Relaxed structures from a DFT study of CH3C adsorbed on Si-terminated CoSi2(111)

They can include metastable forms and reference structures, such as a clean host or a free molecule. Learned potentials proposed many of the starting structures, and made any amorphous part.

A slab (C2Co36H3Si72), relaxed in rev-vdW-DF2 with the first 54 atoms held:
113
Lattice="11.3475 0 0 -5.6737 9.8272 0 0 0 27.5" pbc="T T F"
Si 0 2.184 6
Si 3.783 2.184 6
Si 7.565 2.184 6
Si -1.891 5.46 6
Si 1.891 5.46 6
Si 5.674 5.46 6
Si -3.782 8.735 6
Si 0 8.735 6
Si 3.783 8.735 6
Co 1.891 1.092 6.772
Co 5.674 1.092 6.772
Co 9.456 1.092 6.772
Co 0 4.368 6.772
Co 3.783 4.368 6.772
Co 7.565 4.368 6.772
Co -1.891 7.643 6.772
Co 1.891 7.643 6.772
Co 5.674 7.643 6.772
Si 0 0 7.544
Si 3.783 0 7.544
Si 7.565 0 7.544
Si -1.891 3.276 7.544
Si 1.891 3.276 7.544
Si 5.674 3.276 7.544
Si -3.783 6.552 7.544
Si 0 6.552 7.544
Si 3.783 6.552 7.544
Si 1.891 1.092 9.088
Si 5.674 1.092 9.088
Si 9.456 1.092 9.088
Si 0 4.368 9.088
Si 3.783 4.368 9.088
Si 7.565 4.368 9.088
Si -1.891 7.643 9.088
Si 1.891 7.643 9.088
Si 5.674 7.643 9.088
Co 0 0 9.861
Co 3.783 0 9.861
Co 7.565 0 9.861
Co -1.891 3.276 9.861
Co 1.891 3.276 9.861
Co 5.674 3.276 9.861
Co -3.783 6.552 9.861
Co 0 6.552 9.861
Co 3.783 6.552 9.861
Si 0 2.184 10.633
Si 3.783 2.184 10.633
Si 7.565 2.184 10.633
Si -1.891 5.46 10.633
Si 1.891 5.46 10.633
Si 5.674 5.46 10.633
Si -3.782 8.735 10.633
Si 0 8.735 10.633
Si 3.783 8.735 10.633
Si 3.811 0 12.196
Si -1.861 3.264 12.188
Si 1.92 3.265 12.176
Si 5.698 3.263 12.191
Si -3.763 6.532 12.194
Si 0.038 6.533 12.196
Si 3.808 6.532 12.191
Si -5.642 9.811 12.188
Si 1.92 9.813 12.189
Co 0.03 2.171 12.934
Co 7.59 2.172 12.929
Co -1.867 5.447 12.937
Co 5.69 5.441 12.948
Co -3.754 8.719 12.934
Co 0.028 8.724 12.932
Co 3.809 8.721 12.932
Co 3.802 2.189 12.957
Co 1.925 5.436 12.96
Si 1.909 1.081 13.706
Si 5.69 1.082 13.707
Si 9.472 1.079 13.699
Si 0.019 4.351 13.707
Si 7.583 4.356 13.714
Si -1.867 7.634 13.709
Si 1.91 7.63 13.71
Si 5.694 7.632 13.713
Si 3.805 4.361 13.768
Si -0.017 2.157 15.228
Si 7.593 2.174 15.234
Si -1.867 5.449 15.249
Si -3.761 8.732 15.246
Si 3.805 8.737 15.237
Si 3.785 2.199 15.264
Si 1.921 5.43 15.267
Si 5.681 5.447 15.269
Si 0.028 8.732 15.251
Co 1.898 1.099 16.009
Co 5.681 1.098 16.007
Co 9.463 1.08 16.01
Co 0.025 4.344 16.009
Co 7.581 4.372 16.019
Co -1.87 7.637 16.016
Co 1.915 7.625 16.011
Co 5.702 7.632 16.019
Co 3.824 4.379 16.24
Si 5.764 3.237 16.707
Si -1.886 3.272 16.677
Si 0.013 6.546 16.679
Si -3.753 6.557 16.694
Si 3.806 6.633 16.709
Si -5.664 9.817 16.674
Si -1.88 9.823 16.67
Si 1.892 9.818 16.692
Si 1.794 3.204 16.837
C 3.134 3.986 17.846
C 3.407 4.139 19.282
H 4.333 4.698 19.49
H 3.476 3.142 19.757
H 2.559 4.649 19.777

A slab (C2Co36H3Si72), relaxed in rev-vdW-DF2 with the first 54 atoms held:
113
Lattice="11.3475 0 0 -5.6737 9.8272 0 0 0 27.5" pbc="T T F"
Si 0 2.184 6
Si 3.783 2.184 6
Si 7.565 2.184 6
Si -1.891 5.46 6
Si 1.891 5.46 6
Si 5.674 5.46 6
Si -3.782 8.735 6
Si 0 8.735 6
Si 3.783 8.735 6
Co 1.891 1.092 6.772
Co 5.674 1.092 6.772
Co 9.456 1.092 6.772
Co 0 4.368 6.772
Co 3.783 4.368 6.772
Co 7.565 4.368 6.772
Co -1.891 7.643 6.772
Co 1.891 7.643 6.772
Co 5.674 7.643 6.772
Si 0 0 7.544
Si 3.783 0 7.544
Si 7.565 0 7.544
Si -1.891 3.276 7.544
Si 1.891 3.276 7.544
Si 5.674 3.276 7.544
Si -3.783 6.552 7.544
Si 0 6.552 7.544
Si 3.783 6.552 7.544
Si 1.891 1.092 9.088
Si 5.674 1.092 9.088
Si 9.456 1.092 9.088
Si 0 4.368 9.088
Si 3.783 4.368 9.088
Si 7.565 4.368 9.088
Si -1.891 7.643 9.088
Si 1.891 7.643 9.088
Si 5.674 7.643 9.088
Co 0 0 9.861
Co 3.783 0 9.861
Co 7.565 0 9.861
Co -1.891 3.276 9.861
Co 1.891 3.276 9.861
Co 5.674 3.276 9.861
Co -3.783 6.552 9.861
Co 0 6.552 9.861
Co 3.783 6.552 9.861
Si 0 2.184 10.633
Si 3.783 2.184 10.633
Si 7.565 2.184 10.633
Si -1.891 5.46 10.633
Si 1.891 5.46 10.633
Si 5.674 5.46 10.633
Si -3.782 8.735 10.633
Si 0 8.735 10.633
Si 3.783 8.735 10.633
Si -1.86 3.258 12.194
Si 1.915 3.26 12.177
Si 5.708 3.264 12.178
Si -3.727 6.53 12.199
Si 0.004 6.53 12.197
Si 3.81 6.531 12.192
Si -5.638 9.812 12.191
Si -1.861 9.816 12.189
Si 1.916 9.817 12.193
Co 0.028 2.172 12.945
Co 3.808 2.171 12.927
Co 7.589 2.177 12.945
Co 1.886 5.444 12.928
Co 5.728 5.449 12.927
Co -3.748 8.72 12.939
Co 0.021 8.722 12.936
Co 3.807 8.724 12.937
Co -1.864 5.418 12.994
Si 1.92 1.083 13.709
Si 5.688 1.083 13.704
Si 9.476 1.086 13.709
Si 3.804 4.37 13.653
Si -1.869 7.624 13.722
Si 1.902 7.629 13.702
Si 5.704 7.633 13.703
Si 0.032 4.338 13.773
Si 7.574 4.342 13.772
Si 0.005 2.148 15.247
Si 3.806 2.229 15.211
Si 1.895 5.455 15.242
Si 5.722 5.456 15.242
Si 3.809 8.754 15.243
Si 7.606 2.152 15.254
Si -1.863 5.374 15.324
Si -3.737 8.742 15.258
Si 0.01 8.739 15.253
Co 3.807 4.532 15.939
Co 1.928 1.119 16.011
Co 5.68 1.114 16.002
Co 9.481 1.083 16.023
Co -1.864 7.59 16.024
Co 1.887 7.643 16.004
Co 5.727 7.647 16.006
Co 0.129 4.277 16.129
Co 7.495 4.288 16.125
Si 3.806 6.669 16.616
Si -1.874 3.269 16.749
Si 0.025 6.522 16.707
Si 7.578 6.526 16.701
Si -5.631 9.817 16.687
Si -1.872 9.801 16.671
Si 1.883 9.817 16.687
Si 2.152 3.196 16.977
Si 5.468 3.195 16.96
C 3.812 3.799 17.779
C 3.822 4.559 19.085
H 2.933 5.207 19.191
H 4.719 5.197 19.182
H 3.823 3.865 19.943

A slab (C2Co36H3Si72), relaxed in rev-vdW-DF2 with the first 54 atoms held:
113
Lattice="11.3475 0 0 -5.6737 9.8272 0 0 0 27.5" pbc="T T F"
Si 0 2.184 6
Si 3.783 2.184 6
Si 7.565 2.184 6
Si -1.891 5.46 6
Si 1.891 5.46 6
Si 5.674 5.46 6
Si -3.782 8.735 6
Si 0 8.735 6
Si 3.783 8.735 6
Co 1.891 1.092 6.772
Co 5.674 1.092 6.772
Co 9.456 1.092 6.772
Co 0 4.368 6.772
Co 3.783 4.368 6.772
Co 7.565 4.368 6.772
Co -1.891 7.643 6.772
Co 1.891 7.643 6.772
Co 5.674 7.643 6.772
Si 0 0 7.544
Si 3.783 0 7.544
Si 7.565 0 7.544
Si -1.891 3.276 7.544
Si 1.891 3.276 7.544
Si 5.674 3.276 7.544
Si -3.783 6.552 7.544
Si 0 6.552 7.544
Si 3.783 6.552 7.544
Si 1.891 1.092 9.088
Si 5.674 1.092 9.088
Si 9.456 1.092 9.088
Si 0 4.368 9.088
Si 3.783 4.368 9.088
Si 7.565 4.368 9.088
Si -1.891 7.643 9.088
Si 1.891 7.643 9.088
Si 5.674 7.643 9.088
Co 0 0 9.861
Co 3.783 0 9.861
Co 7.565 0 9.861
Co -1.891 3.276 9.861
Co 1.891 3.276 9.861
Co 5.674 3.276 9.861
Co -3.783 6.552 9.861
Co 0 6.552 9.861
Co 3.783 6.552 9.861
Si 0 2.184 10.633
Si 3.783 2.184 10.633
Si 7.565 2.184 10.633
Si -1.891 5.46 10.633
Si 1.891 5.46 10.633
Si 5.674 5.46 10.633
Si -3.782 8.735 10.633
Si 0 8.735 10.633
Si 3.783 8.735 10.633
Si -1.863 3.276 12.196
Si 1.92 3.262 12.189
Si 5.705 3.259 12.188
Si -3.754 6.541 12.176
Si 0.023 6.539 12.191
Si 3.812 6.54 12.188
Si -5.636 9.809 12.196
Si -1.866 9.808 12.191
Si 1.911 9.808 12.194
Co 0.028 2.173 12.932
Co 3.808 2.169 12.932
Co 7.593 2.168 12.934
Co 1.916 5.448 12.93
Co 5.703 5.447 12.934
Co 0.016 8.717 12.948
Co 3.807 8.723 12.937
Co -1.872 5.465 12.958
Co -3.749 8.712 12.96
Si 1.91 1.079 13.71
Si 5.694 1.081 13.713
Si 9.48 1.083 13.709
Si 0.016 4.358 13.707
Si 3.798 4.355 13.699
Si 7.583 4.357 13.706
Si 1.909 7.633 13.714
Si 5.693 7.627 13.707
Si -1.869 7.637 13.768
Si 3.804 2.186 15.237
Si 7.586 2.181 15.246
Si 5.656 5.433 15.228
Si 1.918 5.45 15.234
Si 3.806 8.726 15.249
Si 0.027 2.181 15.251
Si -1.889 5.476 15.264
Si -3.753 8.706 15.267
Si 0.007 8.723 15.269
Co 1.914 1.074 16.011
Co 5.701 1.081 16.019
Co 9.477 1.086 16.016
Co 0.006 4.374 16.007
Co 3.788 4.356 16.009
Co 7.571 4.375 16.009
Co 1.907 7.648 16.019
Co 5.699 7.62 16.009
Co -1.85 7.656 16.24
Si 7.594 0.006 16.694
Si 3.806 0.082 16.709
Si -1.881 3.272 16.67
Si 1.891 3.267 16.692
Si 5.683 3.266 16.674
Si 0.09 6.513 16.707
Si 3.787 6.548 16.677
Si -5.661 9.823 16.679
Si 7.468 6.48 16.837
C -2.542 7.265 17.846
C -2.273 7.425 19.283
H -1.347 7.984 19.49
H -2.204 6.43 19.762
H -3.121 7.936 19.773

A slab (C2Co36H3Si72), relaxed in rev-vdW-DF2 with the first 54 atoms held:
113
Lattice="11.3475 0 0 -5.6737 9.8272 0 0 0 27.5" pbc="T T F"
Si 0 2.184 6
Si 3.783 2.184 6
Si 7.565 2.184 6
Si -1.891 5.46 6
Si 1.891 5.46 6
Si 5.674 5.46 6
Si -3.782 8.735 6
Si 0 8.735 6
Si 3.783 8.735 6
Co 1.891 1.092 6.772
Co 5.674 1.092 6.772
Co 9.456 1.092 6.772
Co 0 4.368 6.772
Co 3.783 4.368 6.772
Co 7.565 4.368 6.772
Co -1.891 7.643 6.772
Co 1.891 7.643 6.772
Co 5.674 7.643 6.772
Si 0 0 7.544
Si 3.783 0 7.544
Si 7.565 0 7.544
Si -1.891 3.276 7.544
Si 1.891 3.276 7.544
Si 5.674 3.276 7.544
Si -3.783 6.552 7.544
Si 0 6.552 7.544
Si 3.783 6.552 7.544
Si 1.891 1.092 9.088
Si 5.674 1.092 9.088
Si 9.456 1.092 9.088
Si 0 4.368 9.088
Si 3.783 4.368 9.088
Si 7.565 4.368 9.088
Si -1.891 7.643 9.088
Si 1.891 7.643 9.088
Si 5.674 7.643 9.088
Co 0 0 9.861
Co 3.783 0 9.861
Co 7.565 0 9.861
Co -1.891 3.276 9.861
Co 1.891 3.276 9.861
Co 5.674 3.276 9.861
Co -3.783 6.552 9.861
Co 0 6.552 9.861
Co 3.783 6.552 9.861
Si 0 2.184 10.633
Si 3.783 2.184 10.633
Si 7.565 2.184 10.633
Si -1.891 5.46 10.633
Si 1.891 5.46 10.633
Si 5.674 5.46 10.633
Si -3.782 8.735 10.633
Si 0 8.735 10.633
Si 3.783 8.735 10.633
Si 3.806 0 12.192
Si -1.871 3.258 12.19
Si 1.931 3.269 12.187
Si 5.708 3.256 12.178
Si -3.771 6.531 12.192
Si 3.809 6.521 12.187
Si -0.017 6.561 12.194
Si -5.642 9.809 12.182
Si 1.917 9.818 12.19
Co 0.043 2.173 12.919
Co 1.88 5.467 12.906
Co -3.758 8.721 12.937
Co 3.814 8.703 12.919
Co 3.825 2.18 12.955
Co 7.588 2.17 12.969
Co -1.904 5.436 12.963
Co 5.698 5.425 12.955
Co 0.014 8.759 12.963
Si 1.923 1.078 13.705
Si 9.507 1.063 13.663
Si 0.001 4.356 13.698
Si 3.767 4.377 13.686
Si -1.878 7.636 13.716
Si 1.902 7.649 13.698
Si 5.702 7.623 13.705
Si 5.697 1.11 13.785
Si 7.561 4.339 13.784
Si 0.054 2.163 15.22
Si 1.823 5.499 15.199
Si 3.827 8.698 15.221
Si 7.672 2.123 15.265
Si 3.809 2.194 15.252
Si -1.952 5.419 15.284
Si 5.678 5.432 15.253
Si -3.76 8.722 15.259
Si 0.005 8.809 15.285
Co 9.539 1.044 15.951
Co 1.947 1.089 16.013
Co -0.02 4.378 16
Co 3.651 4.443 15.974
Co -1.869 7.631 16.012
Co 5.704 7.597 16.013
Co 1.873 7.656 16.001
Co 5.779 1.215 16.173
Co 7.512 4.216 16.172
Si -1.802 3.217 16.652
Si 1.833 3.272 16.657
Si -3.757 6.516 16.69
Si 0.005 6.549 16.699
Si 3.757 6.604 16.657
Si -5.623 9.798 16.689
Si -1.848 9.823 16.689
Si 1.987 9.78 16.654
Si 5.289 3.498 16.872
C 6.772 2.643 17.338
H 8.232 1.796 18.729
C 7.279 2.351 18.737
H 6.549 1.742 19.293
H 7.451 3.288 19.289
